Relaxed structures: In0.625Al0.375As/In0.25Al0.6875Ga0.0625As on AlAs0.875Sb0.125(001)

Each layer is strained to the substrate's lattice, and an alloy is one quasirandom cell.

Bulk In0.625Al0.375As, strained in its (001) plane (In0.625Al0.375As), relaxed in r2SCAN+rVV10:
{"group": "Pm", "cell": {"a": 8.101, "b": 8.101, "c": 12.254, "beta": 90.0}, "sites": [["Al", "1a", 0.5049, 0, 0.5672], ["Al", "1b", 0.5034, 0.5, 0.058], ["Al", "1b", 0.5041, 0.5, 0.5668], ["Al", "1b", 0.9949, 0.5, 0.5666], ["Al", "2c", 0.7457, 0.2539, 0.8084], ["As", "1a", 0.25, 0, 0.1879], ["As", "1a", 0.2629, 0, 0.682], ["As", "1a", 0.7357, 0, 0.697], ["As", "1a", 0.7503, 0, 0.1913], ["As", "1b", 0.2495, 0.5, 0.6727], ["As", "1b", 0.2634, 0.5, 0.1783], ["As", "1b", 0.7364, 0.5, 0.1816], ["As", "1b", 0.7492, 0.5, 0.6879], ["As", "2c", 0.5019, 0.25, 0.4544], ["As", "2c", 0.5123, 0.2635, 0.9352], ["As", "2c", 0.9883, 0.25, 0.9256], ["As", "2c", 0.9988, 0.2636, 0.4451], ["In", "1a", 0.5034, 0, 0.0579], ["In", "1a", 0.9941, 0, 0.567], ["In", "1a", 0.9969, 0, 0.0579], ["In", "1b", 0.9969, 0.5, 0.0581], ["In", "2c", 0.2545, 0.2547, 0.8084], ["In", "2c", 0.2549, 0.2546, 0.3168], ["In", "2c", 0.7457, 0.2547, 0.317]]}

Bulk In0.25Al0.6875Ga0.0625As, strained in its (001) plane (11 Al, 16 As, 1 Ga and 4 In atoms), relaxed in r2SCAN+rVV10:
32
Lattice="8.1006 0 0 0 8.1006 0 0 0 11.6081" pbc="T T T"
Al 4.067 4.065 0.707
In 8.08 4.064 0.705
Al 4.065 8.087 0.701
In 8.077 8.087 0.703
As 5.962 0.002 2.241
As 2.12 4.149 2.176
As 2.128 8.001 2.154
As 5.975 4.049 2.263
In 2.07 2.013 3.653
Al 6.027 2.012 3.654
Al 2.069 6.089 3.653
Al 6.03 6.09 3.653
As 0.001 6.174 4.994
As 8.003 1.929 5.08
As 4.049 6.075 5.126
As 4.15 2.027 5.212
Al 8.086 8.083 6.548
Al 4.064 4.066 6.557
In 8.086 4.07 6.553
Al 4.065 8.086 6.556
As 2.132 4.054 8.039
As 2.038 8.096 7.954
As 6.064 8.087 7.978
As 5.965 4.059 8.066
Ga 2.076 2.008 9.405
Al 6.031 2.005 9.405
Al 2.079 6.092 9.407
Al 6.032 6.091 9.407
As 0 2.025 10.709
As 8.097 6.075 10.682
As 4.058 2.015 10.905
As 4.067 6.087 10.883

A superlattice of the two layers (23 Al, 48 As, 1 Ga and 24 In atoms), relaxed in r2SCAN:
96
Lattice="8.1006 0 0 0 8.1006 0 0 0 35.7926" pbc="T T T"
Al 4.056 4.074 0.775
In 8.092 4.075 0.763
In 4.057 8.072 0.808
In 8.092 8.069 0.756
As 2.129 4.056 2.253
As 5.968 4.08 2.251
As 2.009 8.097 2.381
As 6.092 8.08 2.382
In 2.061 2.066 3.933
In 6.045 2.07 3.884
In 2.062 6.036 3.942
In 6.044 6.036 3.933
As 8.077 2.138 5.473
As 8.089 5.964 5.493
As 4.081 2.026 5.582
As 4.069 6.076 5.603
Al 4.092 0.005 6.963
In 8.048 0.005 6.959
Al 4.088 4.046 6.959
Al 8.057 4.046 6.959
As 2.021 4.047 8.24
As 2.128 0.001 8.355
As 6.072 4.049 8.428
As 5.96 0 8.543
In 2.057 2.064 9.894
Al 6.047 2.058 9.889
In 2.057 6.035 9.893
Al 6.047 6.041 9.891
As 8.003 2.025 11.323
As 8.003 6.074 11.329
As 4.155 2.144 11.418
As 4.155 5.957 11.424
In 4.081 0.003 12.886
In 8.067 0.003 12.94
Al 4.083 4.046 12.924
In 8.069 4.046 12.943
As 2.141 4.047 14.383
As 5.956 4.033 14.448
As 2.049 0.003 14.479
As 6.047 0.015 14.544
In 2.097 6.047 16.05
In 2.094 2.053 16.06
In 6.01 2.053 16.116
In 6.013 6.046 16.062
As -0.001 6.048 17.548
As 0.016 2.052 17.592
As 4.035 2.041 17.815
As 4.063 6.059 17.771
Al 4.064 8.083 19.142
In 8.078 8.081 19.136
Al 4.065 4.069 19.195
In 8.082 4.069 19.193
As 2.121 4.155 20.648
As 2.127 7.995 20.588
As 5.963 0.001 20.672
As 5.975 4.053 20.729
In 2.071 2.003 22.088
Al 6.028 2.006 22.088
Al 2.069 6.099 22.098
Al 6.031 6.098 22.091
As 0 6.179 23.419
As 8.003 1.928 23.501
As 4.151 2.026 23.635
As 4.051 6.081 23.552
Al 4.066 4.067 24.967
In 8.085 4.072 24.962
Al 4.066 8.088 24.967
Al 8.086 8.086 24.958
As 2.038 8.097 26.345
As 2.131 4.055 26.438
As 6.066 8.088 26.37
As 5.966 4.06 26.467
Ga 2.076 2.002 27.787
Al 6.034 2 27.786
Al 2.077 6.099 27.789
Al 6.035 6.099 27.789
As 0 2.011 29.08
As 8.097 6.091 29.055
As 4.067 6.1 29.246
As 4.06 2.003 29.269
Al 4.067 4.065 30.635
In 8.076 4.063 30.65
Al 4.065 8.087 30.682
In 8.074 8.088 30.699
As 2.126 4.148 32.084
As 2.133 8.004 32.136
As 5.954 0.002 32.229
As 5.965 4.047 32.177
In 2.08 2.044 33.591
Al 6.019 2.043 33.595
Al 2.075 6.055 33.581
Al 6.023 6.056 33.589
As 0.005 6.069 34.881
As 8.003 2.024 34.983
As 4.044 5.982 35.042
As 4.151 2.115 35.146
